Relaxed surfaces of Sc2Rh6B (Fm-3m)

Miller indices refer to the conventional cell with roughly a = 8.0 Å. A slab's termination, or an adsorbate's site, needn't be the most stable one. Unless it was free, the lattice is the bulk crystal's, which may come from another functional.

A (111) slab (3 B, 18 Rh and 6 Sc atoms), relaxed in r2SCAN:
27
Lattice="5.6318 0 0 -2.8159 4.8773 0 0 0 26.4733" pbc="T T F"
Rh 0 1.694 7.494
Rh -1.349 4.03 7.494
Rh 1.349 4.03 7.494
Sc 2.816 1.626 7.573
B 0 0 8.62
Rh 1.452 0.838 9.841
Rh 4.18 0.838 9.841
Rh 2.816 3.201 9.841
Sc 0 3.252 9.767
Rh 2.816 0.05 12.041
Rh 1.451 2.414 12.041
Rh 4.181 2.414 12.041
Sc 0 0 12.114
B 0 3.252 13.237
Rh 0 1.576 14.432
Sc 2.816 1.626 14.359
Rh -1.451 4.089 14.432
Rh 1.451 4.089 14.432
Rh 1.364 0.787 16.632
Rh 4.268 0.787 16.632
Rh 2.816 3.302 16.632
Sc 0 3.252 16.706
B 2.816 1.626 17.853
Sc 0 0 18.9
Rh -1.349 2.473 18.979
Rh 1.349 2.473 18.979
Rh 0 4.809 18.979

A (110) slab (4 B, 24 Rh and 8 Sc atoms), relaxed in r2SCAN:
36
Lattice="5.6318 0 0 0 7.9646 0 0 0 26.0688" pbc="T T F"
Rh 1.433 0 7.63
Rh 4.198 0 7.63
Rh 2.816 1.956 8.812
B 2.816 3.982 8.752
Rh 2.816 6.008 8.812
Sc 0 1.955 8.905
Sc 0 6.009 8.905
Rh 1.449 0 10.224
Rh 4.183 0 10.224
Rh 1.374 3.982 10.195
Rh 4.258 3.982 10.195
Sc 2.816 2.013 11.612
Rh 0 2.059 11.618
Rh 0 5.906 11.618
Sc 2.816 5.952 11.612
B 0 0 11.689
Rh 1.35 3.982 12.965
Rh 4.282 3.982 12.965
Rh 1.466 0 13.104
Rh 4.166 0 13.104
B 2.816 3.982 14.38
Rh 2.816 1.923 14.451
Sc 0 1.97 14.457
Sc 0 5.995 14.457
Rh 2.816 6.041 14.451
Rh 1.367 3.982 15.844
Rh 4.265 3.982 15.844
Rh 1.442 0 15.874
Rh 4.189 0 15.874
Sc 2.816 2.027 17.164
Sc 2.816 5.937 17.164
B 0 0 17.316
Rh 0 2.026 17.257
Rh 0 5.939 17.257
Rh 1.382 3.982 18.438
Rh 4.249 3.982 18.438

A (100) slab (3 B, 18 Rh and 6 Sc atoms), relaxed in r2SCAN with the first 9 atoms held:
27
Lattice="5.6318 0 0 0 5.6318 0 0 0 24.9228" pbc="T T F"
Rh 1.361 1.361 11.432
Rh 4.271 1.361 11.432
B 2.816 2.816 11.432
Rh 1.361 4.271 11.432
Rh 4.271 4.271 11.432
Rh 0 0 13.356
Sc 2.816 0 13.423
Sc 0 2.816 13.423
Rh 2.816 2.816 13.49
B 0 0 7.42
Rh 1.453 1.453 7.511
Rh 4.179 1.453 7.511
Rh 1.453 4.179 7.511
Rh 4.179 4.179 7.511
Sc 2.816 0 9.403
Sc 0 2.816 9.403
Rh 2.816 2.816 9.402
Rh 0 0 9.512
B 0 0 15.441
Rh 1.455 1.455 15.426
Rh 4.177 1.455 15.426
Rh 1.455 4.177 15.426
Rh 4.177 4.177 15.426
Sc 2.816 0 17.309
Sc 0 2.816 17.309
Rh 2.816 2.816 17.31
Rh 0 0 17.461

A (311) slab (5 B, 30 Rh and 10 Sc atoms), relaxed in r2SCAN:
45
Lattice="5.6318 0 0 -2.8159 9.3393 0 0 0 25.7468" pbc="T T F"
Rh 2.816 3.347 7.65
Rh -1.341 8.029 7.586
Rh 1.34 8.029 7.586
Sc 0 3.404 7.682
B -0.001 0.049 8.01
Rh 0 5.942 8.587
Sc 2.815 5.961 8.65
Rh 1.447 1.317 8.681
Rh 4.184 1.317 8.682
Rh 1.451 3.79 9.877
Rh 4.18 3.79 9.877
Sc 0 8.489 9.901
Rh 2.816 8.491 9.918
B 0 5.13 10.465
Rh 2.816 1.729 11.034
Sc 0 1.697 11.057
Rh -1.469 6.413 11.098
Rh 1.468 6.413 11.098
Rh -1.459 8.873 12.25
Rh 1.459 8.873 12.249
Rh 0 4.224 12.328
Sc 2.816 4.24 12.297
B 2.816 0.849 12.873
Sc 0 6.797 13.45
Rh 2.816 6.813 13.419
Rh 1.357 2.164 13.498
Rh 4.275 2.164 13.497
Rh -1.347 4.625 14.649
Rh 1.348 4.625 14.649
Sc 0 0.001 14.69
Rh 0 9.308 14.713
B 2.816 5.907 15.281
Rh 0 2.546 15.829
Sc 2.816 2.549 15.846
Rh -1.364 7.248 15.869
Rh 1.365 7.248 15.87
Rh 1.447 0.381 17.065
Rh 4.185 0.381 17.065
Sc 0.001 5.077 17.097
Rh 2.816 5.095 17.16
B 0.001 1.649 17.736
Sc 2.816 7.634 18.065
Rh 0 7.69 18.097
Rh 1.476 3.008 18.16
Rh 4.157 3.008 18.161
